Relaxed structures: I41/amd Sn(110) on Fd-3m LiGa(111)

5 cells of Sn(110) on 4 of LiGa(111), with [1-1-1] along [10-1]; the film is strained by +4.4% and −4.8% in the plane and +0.4% along its normal. The learned potential PET-MAD placed the film on the substrate, for up to three pairs of terminations. DFT then relaxed up to 6 Å on each side of the interface, with the rest of the substrate held and the rest of the film rigid, and the same atoms of each slab alone.

The interface (Ga32Li32Sn30), relaxed in r2SCAN+rVV10:
94
Lattice="4.341 0 0 0 15.0377 0 0 0 40.32" pbc="T T F"
Li 4.338 0.001 7.217
Li 2.167 3.76 7.217
Li 4.338 7.52 7.217
Li 2.167 11.279 7.217
Ga 2.169 1.25 8.259
Ga 4.34 5.01 8.259
Ga 2.169 8.769 8.259
Ga 4.34 12.529 8.259
Ga 0 2.504 8.973
Ga 2.171 6.263 8.973
Ga 0 10.023 8.973
Ga 2.171 13.782 8.973
Li 2.168 3.758 9.951
Li 4.338 7.517 9.951
Li 2.168 11.277 9.951
Li 4.338 15.036 9.951
Li 2.166 1.25 10.904
Li 4.336 5.01 10.904
Li 2.166 8.769 10.904
Li 4.336 12.529 10.904
Ga 4.34 2.504 11.782
Ga 2.17 6.263 11.782
Ga 4.34 10.023 11.782
Ga 2.17 13.782 11.782
Ga 0 0 12.669
Ga 2.171 3.759 12.669
Ga 0 7.519 12.669
Ga 2.171 11.278 12.669
Li 2.171 1.253 13.555
Li 0 5.013 13.555
Li 2.171 8.772 13.555
Li 0 12.531 13.555
Li 0 2.506 14.441
Li 2.171 6.266 14.441
Li 0 10.025 14.441
Li 2.171 13.784 14.441
Ga 0 0 15.327
Ga 2.171 3.759 15.327
Ga 0 7.519 15.327
Ga 2.171 11.278 15.327
Ga 2.204 1.229 16.212
Ga 4.312 4.99 16.173
Ga 2.149 8.758 16.235
Ga 0.002 12.54 16.245
Li 2.126 6.221 17.044
Li 0.043 2.489 17.081
Li 4.306 10.062 17.074
Li 2.191 13.821 17.157
Li 4.281 7.576 18.003
Li 2.12 11.32 18.119
Li 2.207 3.76 18.219
Li 0.059 0.029 18.293
Ga 0.007 5.057 18.798
Ga 2.259 1.293 18.935
Ga 2.096 8.803 18.98
Ga 4.291 12.6 19.04
Ga 2.121 6.25 19.612
Ga 0.148 2.532 19.656
Ga 4.236 10.092 19.677
Ga 2.126 13.861 19.81
Li 4.251 7.575 20.671
Li 1.977 11.395 20.913
Li 3.614 4.325 21.291
Li 3.67 0.719 21.54
Sn 1.463 2.716 22.219
Sn 1.549 5.754 22.285
Sn 4.03 9.997 22.406
Sn 1.75 13.891 22.61
Sn 3.725 7.303 23.466
Sn 1.848 11.224 23.87
Sn 3.814 2.409 24.298
Sn 3.915 14.523 24.562
Sn 2.445 4.852 25.254
Sn 1.383 8.253 25.438
Sn 2.725 12.184 26.734
Sn 1.731 0.011 26.935
Sn 0.903 2.946 27.014
Sn 0.111 6.049 27.083
Sn 3.571 9.336 27.082
Sn 3.995 0.037 29.104
Sn 3.126 3.045 29.104
Sn 2.258 6.052 29.104
Sn 1.39 9.06 29.104
Sn 0.522 12.067 29.104
Sn 1.401 1.527 31.174
Sn 0.532 4.534 31.174
Sn 4.005 7.542 31.174
Sn 3.137 10.549 31.174
Sn 2.269 13.557 31.174
Sn 3.571 1.55 33.199
Sn 2.703 4.557 33.199
Sn 1.835 7.565 33.199
Sn 0.967 10.572 33.199
Sn 0.098 13.58 33.199

The strained slab of I41/amd Sn(110) alone (Sn30), relaxed in r2SCAN+rVV10:
30
Lattice="4.341 0 0 0 15.0377 0 0 0 24" pbc="T T F"
Sn 1.296 1.074 6.79
Sn 0.428 4.082 6.792
Sn 3.902 7.089 6.79
Sn 3.033 10.097 6.79
Sn 2.166 13.104 6.792
Sn 3.315 2.125 8.724
Sn 2.448 5.133 8.724
Sn 1.58 8.14 8.723
Sn 0.711 11.148 8.724
Sn 4.185 14.155 8.725
Sn 0.986 2.567 10.973
Sn 0.118 5.574 10.974
Sn 3.591 8.581 10.973
Sn 2.723 11.589 10.973
Sn 1.855 14.597 10.974
Sn 3.124 2.951 13.061
Sn 2.255 5.959 13.061
Sn 1.387 8.966 13.061
Sn 0.519 11.974 13.061
Sn 3.992 14.982 13.061
Sn 1.398 1.433 15.131
Sn 0.53 4.441 15.131
Sn 4.003 7.448 15.131
Sn 3.134 10.456 15.131
Sn 2.266 13.464 15.131
Sn 3.568 1.456 17.156
Sn 2.7 4.464 17.156
Sn 1.832 7.471 17.156
Sn 0.964 10.479 17.156
Sn 0.096 13.486 17.156
